Relaxed surfaces of TiO2 (P321)

Miller indices refer to the conventional cell with roughly a = 8.4 Å, c = 4.4 Å. A slab's termination, or an adsorbate's site, needn't be the most stable one. Unless it was free, the lattice is the bulk crystal's, which may come from another functional.

A (10-10) slab (36 O and 18 Ti atoms), relaxed in r2SCAN:
54
Lattice="4.4664 0 0 0 8.4514 0 0 0 28.6764" pbc="T T F"
O 1.658 1.537 7.324
O 0.928 7.156 7.362
O 1.169 4.309 7.473
Ti 0.231 5.683 8.212
Ti 1.976 8.41 8.209
Ti 2.064 2.969 8.401
O 3.162 7.015 8.945
O 3.44 4.262 8.984
O 3.323 1.378 9.103
O 1.03 5.614 9.845
O 1.124 8.384 9.827
O 1.01 2.774 9.885
Ti 4.326 1.17 10.563
Ti 4.343 4.168 10.688
Ti 2.343 6.838 10.657
O 3.393 2.757 11.446
O 3.412 5.609 11.516
O 3.264 8.343 11.467
O 1.192 1.412 12.294
O 1.008 4.272 12.296
O 1.178 7.005 12.311
Ti 2.133 2.937 12.913
Ti 2.127 0 13.128
Ti 0.039 5.773 13.364
O 3.304 1.44 13.875
O 3.274 4.253 13.904
O 3.298 7.075 14.008
O 1.168 2.85 14.669
O 1.192 0.027 14.772
O 1.163 5.666 14.801
Ti 4.428 1.547 15.313
Ti 2.34 4.226 15.548
Ti 2.333 7.163 15.764
O 3.458 0.046 16.38
O 3.288 2.779 16.366
O 3.274 5.638 16.382
O 1.055 1.384 17.16
O 1.202 4.118 17.209
O 1.073 6.983 17.231
Ti 2.123 2.612 18.02
Ti 0.123 8.394 17.988
Ti 0.14 5.396 18.114
O 3.437 1.389 18.831
O 3.342 4.158 18.849
O 3.456 7 18.792
O 1.144 5.603 19.574
O 1.027 0.036 19.692
O 1.304 2.789 19.732
Ti 2.402 7.195 20.275
Ti 4.235 1.457 20.465
Ti 2.49 4.184 20.468
O 3.297 0.083 21.203
O 3.538 2.93 21.314
O 2.808 5.763 21.352

A (11-21) slab (72 O and 36 Ti atoms), relaxed in r2SCAN with the first 43 atoms held:
108
Lattice="9.559 0 0 -1.6492 9.4157 0 0 0 26.8586" pbc="T T F"
Ti -0.595 6.878 11.176
O 2.524 1.806 11.388
O 8.527 4.975 11.423
O 4.7 8.159 11.492
Ti 6.914 4.057 11.569
Ti 2.804 7.51 11.569
O 1.154 6.405 11.848
Ti 0.717 0.853 11.877
O 4.965 3.367 11.942
O 8.581 0.088 11.955
Ti 4.249 1.651 12.079
Ti 0.894 4.47 12.079
O 5.935 5.721 12.399
Ti 6.336 7.542 12.392
O 2.196 9.041 12.436
O 0.183 2.685 12.495
Ti 4.174 4.968 12.695
O 6.078 1.032 12.893
O 8.197 7.193 12.921
O 2.46 4.127 13.029
O 3.431 6.626 13.369
O 7.225 3.57 13.489
O 1.342 0.346 13.554
O 3.584 1.799 13.923
O -0.033 4.913 13.907
O 5.728 8.162 14.041
Ti 8.942 3.059 14.214
Ti 1.492 9.362 14.246
O 4.611 4.291 14.457
O 1.055 7.459 14.492
Ti 6.54 0.579 14.639
O 8.436 1.227 14.562
Ti -0.558 6.542 14.639
Ti 2.804 3.337 14.946
O 3.241 8.889 14.918
O 1.109 2.572 15.025
O 7.051 5.851 15.011
Ti 6.336 4.135 15.148
Ti 2.98 6.954 15.148
Ti 0.513 0.61 15.461
O 5.932 2.11 15.506
O 8.022 8.205 15.469
O 2.27 5.169 15.564
O 1.317 7.88 7.444
O 5.097 4.682 7.553
O 5.177 0.051 7.731
O 1.453 3.301 7.947
O 7.208 6.271 7.858
Ti 6.772 4.535 8.215
Ti 3.001 7.767 8.197
O -1.421 8.699 8.22
O 6.468 2.454 8.251
O 2.549 5.701 8.336
O 8.604 3.841 8.501
O 2.809 0.842 8.726
Ti 4.889 1.561 8.686
Ti 0.836 4.844 8.697
O 4.765 7.077 8.663
Ti 6.639 7.702 8.82
Ti 0.256 8.474 8.8
Ti 4.169 5.128 9.083
Ti 8.241 2.055 9.183
O 3.831 3.172 9.225
O 7.593 0.258 9.392
Ti 2.092 2.363 9.404
O 0.017 6.538 9.37
O 0.326 1.664 9.929
O 6.121 4.704 9.908
O 2.334 8.028 9.863
O 1.345 4.152 10.295
O 5.168 1.069 10.438
O 7.105 7.251 10.525
O 7.473 2.419 10.819
O -0.24 8.728 10.84
O 3.654 5.703 10.965
Ti 6.895 0.485 11.176
Ti 6.343 7.451 15.763
O 8.187 3.509 15.939
O 2.384 0.271 16.016
O 4.567 6.592 16.103
O 5.507 9.079 16.444
O -0.221 6.092 16.52
O 3.438 2.71 16.61
O 5.699 4.273 17
O 2.085 7.457 16.987
O -0.073 1.188 17.081
Ti 5.367 2.46 17.488
Ti 1.589 5.594 17.493
O 6.708 6.775 17.537
Ti 1.408 9.082 17.634
O 1.036 3.765 17.688
Ti 4.86 6 17.832
O 4.804 0.456 17.874
Ti 8.648 3.151 17.895
O 6.996 1.925 18.114
Ti -0.983 6.456 18.114
O 3.253 5.082 18.216
Ti 5.044 9.274 18.197
Ti 2.707 2.964 18.277
O -0.31 8.372 18.318
O 8.07 4.681 18.579
O 2.253 1.221 18.686
O 4.483 7.539 18.678
Ti 0.267 0.613 18.789
O 0.645 6.111 18.926
O 4.388 2.913 18.974
O 6.603 9.168 19.161
O -0.195 2.238 19.394
